Relaxed surfaces of Nb5B6 (Cmmm)

Miller indices refer to the conventional cell with roughly a = 3.2 Å, b = 22.8 Å, c = 3.3 Å. A slab's termination, or an adsorbate's site, needn't be the most stable one. Unless it was free, the lattice is the bulk crystal's, which may come from another functional.

A (010) slab with B4Nb3 beyond the crystal's formula (10 B and 8 Nb atoms), relaxed in r2SCAN:
18
Lattice="3.1546 0 0 0 3.3061 0 0 0 31.3908" pbc="T T F"
Nb 0 0 7.448
B 1.577 1.653 8.138
B 0 1.653 9.051
Nb 1.577 0 9.993
B 0 1.653 10.896
B 1.577 1.653 11.848
Nb 0 0 12.598
Nb 1.577 1.653 14.422
B 0 0 15.183
B 1.577 0 16.208
Nb 0 1.653 16.969
Nb 1.577 0 18.793
B 0 1.653 19.543
B 1.577 1.653 20.495
Nb 0 0 21.398
B 1.577 1.653 22.339
B 0 1.653 23.253
Nb 1.577 0 23.943

A (010) slab with B2Nb2 beyond the crystal's formula (8 B and 7 Nb atoms), relaxed in r2SCAN:
15
Lattice="3.1546 0 0 0 3.3061 0 0 0 28.7222" pbc="T T F"
Nb 0 1.653 7.419
B 1.577 0 8.167
B 0 0 9.117
Nb 1.577 1.653 9.909
Nb 0 0 11.769
B 1.577 1.653 12.499
B 0 1.653 13.455
Nb 1.577 0 14.361
B 0 1.653 15.267
B 1.577 1.653 16.223
Nb 0 0 16.953
Nb 1.577 1.653 18.813
B 0 0 19.605
B 1.577 0 20.555
Nb 0 1.653 21.303

A (010) slab with Nb beyond the crystal's formula (6 B and 6 Nb atoms), relaxed in r2SCAN:
12
Lattice="3.1546 0 0 0 3.3061 0 0 0 26.1829" pbc="T T F"
Nb 0 0 7.465
B 1.577 1.653 8.234
B 0 1.653 9.174
Nb 1.577 0 9.962
Nb 0 1.653 11.838
B 1.577 0 12.585
B 0 0 13.598
Nb 1.577 1.653 14.345
Nb 0 0 16.221
B 1.577 1.653 17.009
B 0 1.653 17.949
Nb 1.577 0 18.718

A (010) slab with B2Nb2 beyond the crystal's formula (14 B and 12 Nb atoms), relaxed in r2SCAN:
26
Lattice="4.5696 0 0 0.2142 4.5646 0 0 0 27.9903" pbc="T T F"
B 1.198 1.139 7.516
Nb 3.481 1.139 8.299
Nb 1.305 3.423 8.299
B 3.589 3.422 9.093
B 1.196 1.141 9.225
B 4.661 2.299 10.111
B 2.516 4.546 10.109
Nb 2.392 2.283 10.883
Nb 4.783 4.564 10.883
Nb 2.285 0 12.723
Nb 0.108 2.281 12.733
B 0.004 0.003 13.486
B 2.389 2.279 13.486
B 3.477 1.138 14.504
B 1.306 3.427 14.504
Nb 1.196 1.141 15.267
Nb 3.586 3.425 15.257
Nb 3.482 1.142 17.107
Nb 1.302 3.423 17.107
B 1.179 1.159 17.881
B 3.604 3.407 17.88
B 2.284 0.001 18.765
B 4.676 2.283 18.898
Nb 4.569 0.002 19.691
Nb 2.389 2.283 19.691
B 2.282 0.003 20.474
